Relaxed crystal structures

K3ReO2(CN)4 (P-1), relaxed in r2SCAN:
{"group": "P-1", "cell": {"a": 6.316, "b": 6.971, "c": 7.448, "alpha": 107.87, "beta": 110.13, "gamma": 104.77}, "sites": [["K", "1a", 0, 0, 0], ["K", "2i", 0.4591, 0.6651, 0.3036], ["Re", "1g", 0, 0.5, 0.5], ["C", "2i", 0.1008, 0.4023, 0.7487], ["C", "2i", 0.326, 0.7936, 0.6713], ["O", "2i", 0.1608, 0.3644, 0.3897], ["N", "2i", 0.1552, 0.3421, 0.8808], ["N", "2i", 0.4912, 0.052, 0.2531]]}

Tl3ReO2(CN)4 (P-1), relaxed in r2SCAN:
{"group": "P-1", "cell": {"a": 6.539, "b": 7.004, "c": 7.692, "alpha": 108.33, "beta": 110.56, "gamma": 105.29}, "sites": [["Tl", "1a", 0, 0, 0], ["Tl", "2i", 0.4594, 0.6628, 0.3027], ["Re", "1g", 0, 0.5, 0.5], ["C", "2i", 0.0952, 0.4064, 0.7428], ["C", "2i", 0.3224, 0.7953, 0.6765], ["O", "2i", 0.1551, 0.3639, 0.3942], ["N", "2i", 0.1489, 0.3534, 0.8757], ["N", "2i", 0.4963, 0.0478, 0.2402]]}

ReO(CN) (P3m1), relaxed in r2SCAN:
{"group": "P3m1", "cell": {"a": 3.38, "c": 5.205}, "sites": [["Re", "1a", 0, 0, 0], ["C", "1a", 0, 0, 0.3835], ["N", "1a", 0, 0, 0.609], ["O", "1b", "1/3", "2/3", 0.9929]]}

ReO(CN) (P31m), relaxed in r2SCAN:
{"group": "P31m", "cell": {"a": 5.832, "c": 5.212}, "sites": [["Re", "3c", 0.2448, 0, 0], ["C", "3c", 0.2777, 0, 0.3882], ["N", "3c", 0.2845, 0, 0.6121], ["O", "3c", 0.5977, 0, 0.9978]]}

Al2ReO3(CN)3 (R3), relaxed in r2SCAN:
{"group": "R3", "cell": {"a": 5.685, "c": 15.34}, "sites": [["Re", "3a", 0, 0, 0], ["C", "3a", 0, 0, 0.1319], ["N", "3a", 0, 0, 0.2081], ["Al", "3a", 0, 0, 0.3311], ["C", "3a", 0, 0, 0.4666], ["N", "3a", 0, 0, 0.5418], ["Al", "3a", 0, 0, 0.6689], ["N", "3a", 0, 0, 0.792], ["C", "3a", 0, 0, 0.8683], ["O", "9b", 0.3491, 0, 0.0004]]}

Al2ReO3(CN)3 (R3), relaxed in PBEsol:
{"group": "R3", "cell": {"a": 5.686, "c": 15.305}, "sites": [["Re", "3a", 0, 0, 0], ["C", "3a", 0, 0, 0.1315], ["N", "3a", 0, 0, 0.2085], ["Al", "3a", 0, 0, 0.3313], ["C", "3a", 0, 0, 0.4657], ["N", "3a", 0, 0, 0.5416], ["Al", "3a", 0, 0, 0.6686], ["N", "3a", 0, 0, 0.7916], ["C", "3a", 0, 0, 0.8687], ["O", "9b", 0.3474, 0.0005, 0.0001]]}

KReO2(CN)2 (P4/mmm), relaxed in r2SCAN:
{"group": "P4/mmm", "cell": {"a": 3.736, "c": 9.661}, "sites": [["K", "1a", 0, 0, 0], ["Re", "1d", 0.5, 0.5, 0.5], ["C", "2h", 0.5, 0.5, 0.2808], ["O", "2e", 0, 0.5, 0.5], ["N", "2h", 0.5, 0.5, 0.1603]]}

Cu2ReO3(CN)3 (R3), relaxed in r2SCAN:
{"group": "R3", "cell": {"a": 7.008, "c": 14.909}, "sites": [["Re", "3a", 0, 0, 0], ["N", "3a", 0, 0, 0.1378], ["C", "3a", 0, 0, 0.2158], ["Cu", "3a", 0, 0, 0.339], ["C", "3a", 0, 0, 0.4635], ["N", "3a", 0, 0, 0.5414], ["Cu", "3a", 0, 0, 0.6642], ["C", "3a", 0, 0, 0.7851], ["N", "3a", 0, 0, 0.8633], ["O", "9b", 0.2456, -0.0003, 0.0004]]}

Be2ReO3(CN)3 (R3), relaxed in r2SCAN:
{"group": "R3", "cell": {"a": 5.582, "c": 14.784}, "sites": [["Re", "3a", 0, 0, 0], ["C", "3a", 0, 0, 0.1413], ["N", "3a", 0, 0, 0.2194], ["Be", "3a", 0, 0, 0.3377], ["C", "3a", 0, 0, 0.4662], ["N", "3a", 0, 0, 0.5445], ["Be", "3a", 0, 0, 0.6624], ["N", "3a", 0, 0, 0.7802], ["C", "3a", 0, 0, 0.8584], ["O", "9b", 0.3273, -0.0035, 0.0005]]}
